Relaxed structures: Fm-3m SrO(100) on P-3m1 CaMg2As2(0001)

6 cells of SrO(100) on 5 of CaMg2As2(0001), with [01-1] along [1-100]; the film is strained by +3.1% and −0.8% in the plane and −0.4% along its normal. The learned potential PET-MAD placed the film on the substrate, for up to three pairs of terminations. DFT then relaxed up to 6 Å on each side of the interface, with the rest of the substrate held and the rest of the film rigid, and the same atoms of each slab alone.

The interface (30 As, 15 Ca, 30 Mg, 42 O and 42 Sr atoms), relaxed in r2SCAN+rVV10:
159
Lattice="0 7.5092 0 -10.8386 -3.7546 0 0 0 50.4" pbc="T T F"
Mg -8.674 -2.499 6.782
Mg -6.506 1.256 6.782
Mg -2.171 1.256 6.782
Mg -4.338 5.011 6.782
Mg -0.003 5.011 6.782
As -6.505 -1.248 7.401
As -8.673 2.506 7.401
As -4.337 2.506 7.401
As -0.002 2.506 7.401
As -2.17 6.261 7.401
Ca -10.835 -3.75 9.235
Ca -8.667 0.004 9.235
Ca -4.332 0.004 9.235
Ca -6.5 3.759 9.235
Ca -2.164 3.759 9.235
As -8.671 -2.504 10.982
As -6.503 1.251 10.982
As -2.167 1.251 10.982
As -4.335 5.006 10.982
As 0 5.006 10.982
Mg -6.503 -1.252 11.801
Mg -8.671 2.503 11.801
Mg -4.335 2.503 11.801
Mg 0 2.503 11.801
Mg -2.168 6.258 11.801
Mg -8.671 -2.503 13.703
Mg -6.503 1.251 13.703
Mg -2.168 1.252 13.703
Mg -4.335 5.006 13.703
Mg 0 5.006 13.703
As -6.503 -1.252 14.522
As -8.671 2.503 14.522
As -4.335 2.503 14.522
As 0 2.503 14.522
As -2.168 6.258 14.522
Ca -8.671 0 16.302
Ca -4.335 0 16.302
Ca 0 0 16.302
Ca -6.503 3.755 16.302
Ca -2.168 3.755 16.302
As -8.671 -2.503 18.082
As -6.503 1.251 18.082
As -2.168 1.252 18.082
As -4.335 5.006 18.082
As 0 5.006 18.082
Mg -6.503 -1.252 18.9
Mg -8.671 2.503 18.9
Mg -4.335 2.503 18.9
Mg 0 2.503 18.9
Mg -2.168 6.258 18.9
Mg -8.671 -2.503 20.802
Mg -6.503 1.251 20.802
Mg -2.168 1.252 20.802
Mg -4.335 5.006 20.802
Mg 0 5.006 20.802
As -6.498 -1.25 21.601
As -4.324 2.505 21.612
As -0.005 2.505 21.602
As -2.179 6.259 21.612
As -8.671 2.497 21.671
Ca -8.672 -0.086 23.342
Ca -4.365 0.044 23.421
Ca -0.095 0.022 23.376
Ca -6.411 3.777 23.374
Ca -2.141 3.799 23.422
As -8.674 -2.482 25.097
As -2.024 1.255 25.169
As -4.485 5.01 25.169
As -6.395 1.297 25.281
Mg -8.671 2.505 25.319
As -0.111 5.052 25.283
Mg -10.677 -1.173 26.105
Mg -6.672 -1.173 26.105
Mg -3.845 2.675 26.15
Mg -2.666 6.431 26.151
O -10.526 -1.108 28.169
O -6.826 -1.108 28.169
Sr -8.678 0.901 28.226
O -3.465 2.684 28.177
O -3.049 6.439 28.177
Sr -5.181 0.84 28.303
Sr -1.39 0.778 28.337
Sr -8.677 4.483 28.298
Sr -5.125 4.532 28.336
Sr -1.335 4.594 28.302
O -10.438 2.715 28.57
O -6.916 2.715 28.569
Sr -10.47 -1.072 30.848
Sr -6.885 -1.072 30.848
Sr -3.242 -1.067 30.829
O -8.678 0.757 30.832
O -5.054 0.777 30.827
Sr -3.274 2.687 30.83
O -1.462 4.531 30.827
O -8.677 -2.892 30.884
O -1.482 0.849 30.852
Sr -10.463 2.682 30.914
Sr -6.892 2.683 30.914
O -5.034 4.603 30.852
Sr -8.678 -2.945 33.414
O -10.484 -1.067 33.414
O -6.871 -1.067 33.414
O -3.258 -1.067 33.414
Sr -8.678 0.81 33.414
Sr -5.065 0.81 33.414
Sr -1.452 0.81 33.414
O -10.484 2.687 33.414
O -6.871 2.687 33.414
O -3.258 2.687 33.414
Sr -5.065 4.564 33.414
Sr -1.452 4.564 33.414
O -8.678 -2.945 35.978
Sr -10.484 -1.067 35.978
Sr -6.871 -1.067 35.978
Sr -3.258 -1.067 35.978
O -8.678 0.81 35.978
O -5.065 0.81 35.978
O -1.452 0.81 35.978
Sr -10.484 2.687 35.978
Sr -6.871 2.687 35.978
Sr -3.258 2.687 35.978
O -5.065 4.564 35.978
O -1.452 4.564 35.978
Sr -8.678 -2.945 38.542
O -10.484 -1.067 38.542
O -6.871 -1.067 38.542
O -3.258 -1.067 38.542
Sr -8.678 0.81 38.542
Sr -5.065 0.81 38.542
Sr -1.452 0.81 38.542
O -10.484 2.687 38.542
O -6.871 2.687 38.542
O -3.258 2.687 38.542
Sr -5.065 4.564 38.542
Sr -1.452 4.564 38.542
O -8.68 -2.945 41.107
Sr -10.483 -1.065 41.106
Sr -6.87 -1.065 41.106
Sr -3.257 -1.065 41.106
O -8.68 0.81 41.107
O -5.067 0.81 41.107
O -1.454 0.81 41.107
Sr -10.483 2.689 41.106
Sr -6.87 2.689 41.106
Sr -3.257 2.689 41.106
O -5.067 4.564 41.107
O -1.454 4.564 41.107
Sr -8.679 -2.945 43.635
O -10.486 -1.073 43.571
O -6.873 -1.073 43.571
O -3.26 -1.073 43.571
Sr -8.679 0.81 43.635
Sr -5.066 0.81 43.635
Sr -1.453 0.81 43.635
O -10.486 2.681 43.571
O -6.873 2.681 43.571
O -3.26 2.681 43.571
Sr -5.066 4.565 43.635
Sr -1.453 4.565 43.635

The strained slab of Fm-3m SrO(100) alone (42 O and 42 Sr atoms), relaxed in r2SCAN+rVV10:
84
Lattice="0 7.5092 0 -10.8386 -3.7546 0 0 0 28.8" pbc="T T F"
Sr -8.68 -2.936 6.755
O -10.486 -1.062 6.81
O -6.873 -1.062 6.81
O -3.261 -1.062 6.81
Sr -8.68 0.818 6.755
Sr -5.067 0.818 6.755
Sr -1.454 0.818 6.755
O -10.486 2.693 6.81
O -6.873 2.693 6.81
O -3.261 2.693 6.81
Sr -5.067 4.573 6.755
Sr -1.454 4.573 6.755
O -8.68 -2.936 9.257
Sr -10.486 -1.059 9.282
Sr -6.873 -1.059 9.282
Sr -3.26 -1.059 9.282
O -8.68 0.818 9.257
O -5.067 0.818 9.257
O -1.454 0.818 9.257
Sr -10.486 2.695 9.282
Sr -6.873 2.696 9.282
Sr -3.26 2.695 9.282
O -5.067 4.573 9.257
O -1.454 4.573 9.257
Sr -8.679 -2.936 11.837
O -10.485 -1.059 11.837
O -6.872 -1.059 11.837
O -3.26 -1.059 11.837
Sr -8.679 0.818 11.837
Sr -5.066 0.818 11.837
Sr -1.453 0.818 11.837
O -10.485 2.696 11.837
O -6.872 2.696 11.837
O -3.26 2.696 11.837
Sr -5.066 4.573 11.837
Sr -1.453 4.573 11.837
O -8.679 -2.936 14.4
Sr -10.485 -1.059 14.4
Sr -6.872 -1.059 14.4
Sr -3.26 -1.059 14.4
O -8.679 0.818 14.4
O -5.066 0.818 14.4
O -1.453 0.818 14.4
Sr -10.485 2.696 14.4
Sr -6.872 2.696 14.4
Sr -3.26 2.696 14.4
O -5.066 4.573 14.4
O -1.453 4.573 14.4
Sr -8.679 -2.936 16.964
O -10.485 -1.059 16.964
O -6.872 -1.059 16.964
O -3.26 -1.059 16.964
Sr -8.679 0.818 16.964
Sr -5.066 0.818 16.964
Sr -1.453 0.818 16.964
O -10.485 2.696 16.964
O -6.872 2.696 16.964
O -3.26 2.696 16.964
Sr -5.066 4.573 16.964
Sr -1.453 4.573 16.964
O -8.681 -2.936 19.53
Sr -10.484 -1.057 19.528
Sr -6.871 -1.057 19.528
Sr -3.258 -1.057 19.528
O -8.681 0.818 19.53
O -5.069 0.818 19.53
O -1.456 0.818 19.53
Sr -10.484 2.698 19.528
Sr -6.871 2.698 19.528
Sr -3.258 2.698 19.528
O -5.069 4.573 19.53
O -1.456 4.573 19.53
O -10.487 -1.065 21.993
O -6.875 -1.065 21.993
O -3.262 -1.065 21.993
O -10.487 2.69 21.993
O -6.875 2.69 21.993
O -3.262 2.69 21.993
Sr -8.68 -2.936 22.058
Sr -8.68 0.818 22.058
Sr -5.067 0.818 22.058
Sr -1.454 0.818 22.058
Sr -5.067 4.573 22.058
Sr -1.454 4.573 22.058
